Relaxed structures from a DFT study of an N vacancy near the interface of SiO2 on GaN(1-100)

They can include metastable forms and reference structures, such as a clean host or a free molecule. Learned potentials proposed many of the starting structures, and made any amorphous part.

A periodic cell (Ga160H8N159O140Si70, charge +2, net moment 1 μB), relaxed in HSE06:
537
Lattice="12.7344 10.3688 0 -12.7344 10.3688 0 -0.7418 0.9081 25.2844" pbc="T T T"
N -1.841 4.703 0.421
N -1.839 15.074 0.42
Ga -1.83 2.729 0.592
N 4.575 4.839 0.634
Ga -1.808 7.932 0.644
Ga 1.393 8.043 0.596
N -1.888 9.887 0.644
N 10.853 9.894 0.65
N -11.272 10.042 0.606
N 1.461 10.038 0.603
Ga -1.837 13.107 0.585
N 4.572 15.208 0.634
Ga -1.8 18.311 0.649
Ga 1.394 18.423 0.6
Ga 1.404 2.797 0.685
N -5.022 4.613 0.702
N 1.396 4.753 0.67
Ga -5 8.021 0.693
Ga 7.741 8.021 0.695
Ga 1.405 13.174 0.68
N -5.019 14.983 0.701
N 1.396 15.122 0.671
Ga -8.184 8.062 0.801
Ga 4.557 8.052 0.799
N -8.113 10.016 0.83
N 4.626 10.009 0.832
Ga -8.14 13.25 0.801
Ga 4.598 13.257 0.798
N -5.037 9.99 0.906
N 7.697 9.989 0.91
Ga -5.005 13.071 0.935
Ga 7.731 13.069 0.937
Ga -0.232 10.617 1.438
Ga -0.214 0.243 1.493
Ga -3.399 5.364 1.537
Ga -0.257 5.423 1.455
Ga -3.396 15.739 1.538
Ga -0.253 15.807 1.459
N -0.224 2.194 1.575
Ga -6.564 5.432 1.646
Ga 6.173 5.427 1.646
Ga 2.971 5.48 1.582
N -3.391 7.314 1.627
N -0.184 7.38 1.588
N -0.223 12.559 1.573
Ga 2.969 15.862 1.587
N -3.39 17.686 1.628
N -0.183 17.754 1.591
N -6.575 7.374 1.688
N 2.918 7.427 1.675
N 6.159 7.372 1.689
Ga -3.393 10.586 1.715
Ga 9.349 10.585 1.718
Ga -9.749 10.655 1.688
Ga 3 10.658 1.655
N -3.329 12.528 1.724
N 9.401 12.529 1.725
N -9.752 12.607 1.685
N 2.98 12.602 1.688
N 2.919 17.798 1.676
Ga -6.589 10.641 1.832
Ga 6.153 10.641 1.834
N -6.619 12.579 1.834
N 6.11 12.578 1.835
N -0.235 4.792 3.345
N -0.229 15.168 3.348
Ga -0.229 2.82 3.41
N -3.389 4.779 3.418
N 2.975 4.818 3.432
Ga -0.221 7.997 3.41
N -0.223 9.97 3.364
Ga -0.25 13.224 3.396
N -3.383 15.15 3.418
N 2.97 15.191 3.436
Ga -0.201 18.386 3.422
N -0.206 20.35 3.377
Ga -3.365 2.825 3.515
Ga 2.972 2.852 3.499
Ga -9.794 8.035 3.5
Ga -6.577 8.005 3.52
Ga -3.392 7.972 3.457
Ga 2.955 8.017 3.493
Ga 6.165 8.001 3.518
Ga 9.352 7.977 3.461
N -3.38 9.933 3.524
N 9.349 9.935 3.525
N -9.769 9.992 3.501
N 2.964 9.983 3.507
Ga -3.371 13.201 3.512
Ga 2.988 13.252 3.49
N -6.579 15.176 3.494
N 6.15 15.177 3.494
N -6.584 9.955 3.609
N 6.141 9.954 3.614
Ga -6.583 13.225 3.603
Ga 6.156 13.232 3.601
Ga 1.339 10.707 4.136
Ga -1.797 5.416 4.34
Ga 1.349 5.392 4.313
Ga -1.791 15.803 4.342
Ga 1.351 15.813 4.337
N -1.776 2.186 4.41
N 1.357 2.222 4.381
Ga -4.968 5.427 4.388
Ga 4.554 5.44 4.396
N -8.195 7.398 4.426
N -4.971 7.371 4.42
N -1.777 7.373 4.388
N 1.354 7.393 4.404
N 4.538 7.394 4.426
N 7.763 7.372 4.421
Ga -11.382 10.627 4.37
Ga -4.968 10.602 4.447
Ga -1.786 10.611 4.369
Ga 7.773 10.602 4.448
Ga 10.962 10.596 4.378
N -4.956 12.561 4.448
N -1.771 12.557 4.408
N 1.353 12.587 4.375
N 7.772 12.561 4.448
Ga -4.963 15.796 4.388
Ga 4.55 15.827 4.398
N -1.777 17.747 4.389
N 1.356 17.757 4.416
Ga -8.194 10.621 4.455
Ga 4.549 10.637 4.452
N -8.194 12.578 4.458
N 4.534 12.58 4.459
Ga -1.8 2.825 6.234
Ga 1.363 2.837 6.219
N -4.977 4.791 6.231
N -1.806 4.789 6.197
N 1.364 4.823 6.194
N 4.569 4.8 6.237
Ga -1.793 7.997 6.223
N -11.366 9.986 6.213
N -1.764 9.96 6.212
N 10.952 9.971 6.223
Ga -1.807 13.221 6.224
Ga 1.363 13.216 6.217
N -4.966 15.159 6.231
N -1.792 15.162 6.198
N 1.365 15.156 6.19
N 4.556 15.175 6.238
Ga -1.776 18.385 6.233
Ga 1.371 18.4 6.25
Ga 1.371 7.718 6.258
Ga -8.189 8.027 6.266
Ga -4.98 8.01 6.255
Ga 4.562 8.007 6.26
Ga 7.766 8.009 6.256
N -8.187 9.977 6.274
N -4.971 9.964 6.271
N 4.536 9.966 6.268
N 7.76 9.963 6.272
Ga -8.174 13.207 6.272
Ga -4.967 13.206 6.269
Ga 4.57 13.237 6.264
Ga 7.769 13.206 6.269
N -9.783 12.58 7.147
N 2.949 12.572 7.148
Ga -0.215 15.809 7.147
Ga 2.95 15.816 7.138
N -0.215 2.206 7.156
Ga -6.569 5.437 7.155
Ga -3.387 5.421 7.158
Ga -0.243 5.382 7.164
Ga 2.977 5.388 7.154
N -6.586 7.385 7.166
N -3.367 7.378 7.155
N -0.214 7.38 7.214
N 2.965 7.388 7.211
N 6.149 7.383 7.168
Ga -9.786 10.617 7.163
Ga -6.585 10.611 7.163
Ga -3.395 10.612 7.164
Ga 6.182 10.615 7.169
Ga 9.368 10.608 7.159
Ga -0.343 10.666 7.246
N -6.565 12.569 7.164
N -3.368 12.563 7.18
N -0.21 12.564 7.154
N 6.157 12.566 7.163
N 9.353 12.565 7.183
Ga -6.558 15.796 7.156
Ga -3.375 15.798 7.157
N -3.366 17.747 7.156
N -0.197 17.754 7.201
N 2.951 17.761 7.199
Ga -0.205 20.981 7.159
Ga 3.115 10.684 7.277
Ga -0.225 2.828 8.991
N -3.382 4.788 8.996
N -0.223 4.794 8.999
N 2.958 4.796 8.98
Ga -6.591 8.019 9.008
Ga -3.365 8.013 8.992
Ga 6.149 8.013 9.012
N -9.777 9.977 8.989
N -6.585 9.969 8.981
N -3.372 9.973 8.985
N -0.191 9.959 8.993
N 2.95 9.963 9.006
N 6.141 9.967 8.982
N 9.353 9.974 8.987
Ga -9.771 13.198 8.979
Ga -6.565 13.21 8.996
Ga -3.39 13.209 9.025
Ga -0.221 13.226 9.004
Ga 2.959 13.231 8.995
Ga 6.168 13.216 8.997
Ga 9.343 13.204 9.025
N -6.56 15.165 8.991
N -3.377 15.156 8.995
N -0.218 15.167 8.986
N 2.954 15.171 8.967
N 6.169 15.165 8.989
Ga -3.36 18.387 8.99
N -0.205 20.341 8.988
Ga -0.178 8.003 9.083
Ga 2.957 8.011 9.085
Ga -0.179 18.392 9.058
Ga 2.956 18.401 9.059
N -1.803 2.202 9.942
N 1.37 2.181 9.863
Ga -4.967 5.407 9.941
Ga 1.371 5.448 9.92
Ga 4.568 5.436 9.886
N -4.968 7.361 9.858
N 7.767 7.36 9.859
Ga -11.355 10.581 9.94
Ga -8.182 10.594 9.91
Ga -4.999 10.626 9.878
Ga -1.806 10.614 9.935
Ga 4.577 10.599 9.943
Ga 7.745 10.626 9.879
Ga 10.947 10.609 9.913
N 1.37 12.55 9.862
N -8.164 12.557 9.867
N -4.987 12.581 9.949
N -1.795 12.568 9.937
N 4.563 12.554 9.864
N 7.738 12.581 9.949
Ga -4.961 15.775 9.942
Ga 1.37 15.836 9.913
Ga 4.561 15.817 9.879
N -1.779 17.74 9.949
Ga -1.812 5.409 9.963
N -8.184 7.395 9.976
N -1.78 7.369 9.952
N 4.553 7.392 9.981
Ga 1.379 10.596 9.963
Ga -1.805 15.789 9.955
N 1.401 7.4 10.081
N 1.401 17.775 10.076
Ga 1.376 2.868 11.647
Ga -4.961 8.033 11.648
Ga 7.776 8.033 11.649
N 1.362 4.833 11.721
N 4.564 4.802 11.681
N -1.781 9.95 11.728
N -8.2 9.959 11.724
N -5.008 9.979 11.669
N 4.531 9.954 11.737
N 7.72 9.978 11.67
N 10.949 9.954 11.723
Ga -8.178 13.212 11.673
Ga 1.377 13.246 11.652
Ga 4.556 13.218 11.676
N 1.362 15.203 11.713
N 4.56 15.171 11.674
Ga -1.793 2.847 11.785
N -4.948 4.776 11.795
N -1.829 4.796 11.807
Ga -8.159 8.025 11.849
Ga -1.776 7.999 11.786
N -11.349 9.933 11.758
N 1.385 9.929 11.762
Ga -5.019 13.202 11.819
Ga -1.791 13.221 11.787
Ga 7.714 13.203 11.819
N -4.944 15.144 11.796
N -1.825 15.166 11.8
Ga -1.774 18.375 11.778
Ga 4.578 8.017 11.86
Ga 1.416 8.009 12.041
Ga 1.413 18.385 12.024
N -9.783 12.595 12.517
N 2.951 12.592 12.516
N -0.164 2.147 12.613
N -6.483 7.332 12.603
N 6.253 7.329 12.606
N -3.413 7.42 12.647
Ga -3.411 10.581 12.599
Ga 9.328 10.581 12.594
N -3.393 12.513 12.638
N -0.163 12.514 12.612
N 9.336 12.514 12.639
N -3.412 17.79 12.645
Ga 2.987 5.405 12.662
Ga -6.599 10.544 12.666
Ga -0.202 10.548 12.706
Ga 6.142 10.544 12.677
Ga -9.772 10.614 12.719
Ga 2.961 10.616 12.73
N -6.638 12.506 12.722
N 6.092 12.506 12.722
Ga -6.583 15.741 12.658
Ga 6.146 15.746 12.654
Ga 2.986 15.784 12.657
Ga -0.201 20.915 12.695
Ga -3.395 5.439 12.819
Ga -0.213 5.365 12.758
Ga -0.212 15.741 12.753
Ga -3.39 15.811 12.817
N -0.241 7.321 12.909
N -0.241 17.692 12.905
N 3.101 7.367 13.102
N 3.102 17.737 13.099
H -3.363 12.785 13.621
H 9.364 12.783 13.623
O 2.881 14.81 14.148
Si 0.038 2.757 14.249
O 2.884 4.44 14.156
O -6.634 9.531 14.179
O 6.093 9.527 14.184
O -3.569 9.769 14.187
O 9.152 9.77 14.183
H -9.846 10.272 14.199
H 2.877 10.268 14.207
Si 0.038 13.129 14.249
Si -9.84 13.224 14.164
Si 2.894 13.228 14.163
O -0.181 14.707 14.244
O -6.747 14.768 14.177
O 5.982 14.77 14.173
O -0.183 4.336 14.251
Si -6.361 7.962 14.253
Si 6.375 7.958 14.256
Si -3.518 8.176 14.257
O -0.222 9.607 14.266
Si -6.977 13.2 14.333
Si 5.756 13.203 14.333
Si -3.517 18.547 14.255
O -0.224 19.98 14.261
Si -0.584 8.073 14.522
Si -0.583 18.446 14.516
O -3.278 5.042 14.591
O -3.266 15.411 14.588
O 1.509 2.291 14.775
O -8.461 12.712 14.811
O 1.509 12.661 14.774
O 4.271 12.714 14.811
O -7.523 7.07 14.93
O 5.211 7.066 14.932
Si 3.637 7.479 14.895
O -4.905 7.597 14.883
O 7.83 7.595 14.883
O -2.129 7.751 14.932
Si 3.637 17.85 14.889
O -2.128 18.127 14.931
O -1.085 1.926 15.052
O -1.084 12.297 15.051
O -6.071 12.516 15.443
O 6.665 12.521 15.44
O -9.034 8.914 15.679
O 3.701 8.913 15.682
O 2.849 6.447 15.842
O 0.162 7.383 15.761
O 2.852 16.815 15.837
O 0.162 17.753 15.756
Si -3.383 4.715 16.163
Si -3.378 15.085 16.161
O -4.838 14.505 16.491
O 7.89 14.509 16.503
Si -1.373 2.299 16.595
O -2.36 3.542 16.584
Si -1.37 12.669 16.596
O -2.351 13.916 16.588
Si -5.465 13.076 16.828
Si 7.265 13.078 16.831
O -4.485 11.858 17.143
O 8.243 11.859 17.149
O 0.024 2.726 17.263
O -3.13 5.876 17.254
Si -8.837 9.161 17.289
Si 3.899 9.162 17.292
O 0.031 13.093 17.261
O -3.135 16.245 17.254
Si 0.096 7.584 17.383
O -1.96 11.407 17.401
O 10.769 11.404 17.399
Si 0.097 17.951 17.378
Si 2.785 6.412 17.476
Si 2.786 16.78 17.47
O 0.4 9.158 17.583
O -9.944 10.288 17.643
O 2.791 10.289 17.644
O 0.4 19.524 17.582
O 1.245 6.584 17.931
O 1.245 16.949 17.925
O -9.105 7.704 17.957
O 3.629 7.706 17.96
O -7.453 9.628 18.008
O 5.283 9.628 18.011
O -6.425 13.339 18.08
O 6.295 13.333 18.077
O 3.419 15.463 18.148
O 3.419 5.096 18.151
O -1.255 7.285 18.187
Si -3.371 11.451 18.194
Si 9.362 11.453 18.196
O -1.254 17.649 18.183
Si -11.295 9.985 18.482
Si 1.44 9.987 18.482
Si -2.621 6.544 18.627
Si -2.621 16.914 18.625
Si 0.435 2.504 18.808
O -3.699 10.03 18.799
O 9.031 10.033 18.803
Si 0.436 12.875 18.808
O 1.653 3.457 19.11
O -3.794 7.521 19.141
O -11.924 11.333 19.056
O 0.813 11.335 19.059
O 1.65 13.83 19.115
O -3.792 17.892 19.142
Si 3.106 4.029 19.339
O -3.312 12.606 19.327
O 9.426 12.61 19.326
Si 3.104 14.402 19.34
O -8.572 13.193 19.39
O 4.156 13.194 19.399
Si -6.991 12.939 19.527
Si 5.738 12.938 19.529
Si -7.105 9.858 19.602
Si 5.631 9.856 19.606
O 1.844 9.011 19.679
O 1.844 19.379 19.679
O -0.775 2.938 19.763
Si -4.181 8.911 19.837
Si 8.555 8.912 19.841
O -6.689 11.397 19.839
O 6.039 11.396 19.844
O -0.778 13.307 19.758
O -2.303 5.611 19.936
O -2.304 15.98 19.935
O -5.793 8.995 20.046
O 6.942 8.994 20.049
Si -2.13 2.398 20.426
Si -2.132 12.768 20.425
O -8.42 9.577 20.526
O 4.315 9.571 20.528
O -6.342 13.792 20.75
O 6.393 13.792 20.748
O 3.122 4.691 20.803
Si -9.814 8.791 20.84
Si 2.921 8.786 20.837
O 3.118 15.068 20.802
O 3.317 7.246 20.929
O 3.323 17.622 20.935
O -1.836 11.291 20.972
O 10.897 11.289 20.971
O -4.568 5.333 21.165
O 5.478 5.824 21.232
O -3.312 9.109 21.209
O 9.424 9.109 21.213
O -4.569 15.702 21.166
O 5.479 16.192 21.233
Si -2.969 5.082 21.321
Si -2.969 15.452 21.321
O -2.638 3.503 21.482
Si 3.88 5.891 21.525
O -2.638 13.873 21.481
Si -6.043 15.162 21.544
Si 6.692 15.161 21.543
Si 3.881 16.264 21.527
O -0.678 8.991 21.778
Si -2.023 9.915 21.788
O -0.677 19.361 21.783
Si -2.022 20.285 21.793
O -10.673 9.171 22.145
O 2.062 9.165 22.144
O -2.392 5.76 22.713
O -2.392 16.13 22.714
Si 0.582 9.294 22.782
Si 0.583 19.666 22.789
O 3.49 5.791 23.108
O -12.425 10.88 23.125
O 0.31 10.878 23.12
O 3.491 16.159 23.11
O -6.029 15.06 23.172
O 6.708 15.058 23.171
O -2.212 10.414 23.311
O 10.521 10.419 23.314
O -4.525 11.044 23.83
O 8.211 11.046 23.838
O -7.308 11.075 23.896
O 5.427 11.068 23.898
O -10.107 11.269 23.855
O 2.628 11.257 23.858
O -4.462 6.619 23.969
O -4.462 16.99 23.966
Si -2.857 6.463 24.101
O -7.103 6.826 24.149
O 5.63 6.828 24.149
Si -2.856 16.837 24.1
O 0.553 8.438 24.151
O 0.556 18.807 24.155
Si -5.833 5.862 24.252
Si -2.993 11.401 24.276
Si 9.746 11.404 24.285
Si -11.64 11.665 24.262
Si 1.096 11.662 24.253
Si -5.833 16.233 24.252
O -2.646 2.598 24.372
O 0.787 2.857 24.372
Si 4.04 6.619 24.364
O -2.279 7.913 24.381
O -2.632 12.959 24.374
O 0.789 13.221 24.374
Si 4.039 16.992 24.365
O -2.282 18.287 24.383
O -9.262 8.096 24.53
O 3.468 8.093 24.53
H -5.691 8.738 24.463
H 7.034 8.739 24.466
Si -5.876 11.542 24.544
Si 6.86 11.539 24.548
Si -8.704 11.675 24.502
Si 4.033 11.671 24.499
O -8.652 13.267 24.551
O 4.067 13.261 24.551
O -5.775 13.112 24.663
O 6.936 13.11 24.665
H 0.687 5.991 24.987
H 0.687 16.365 24.99
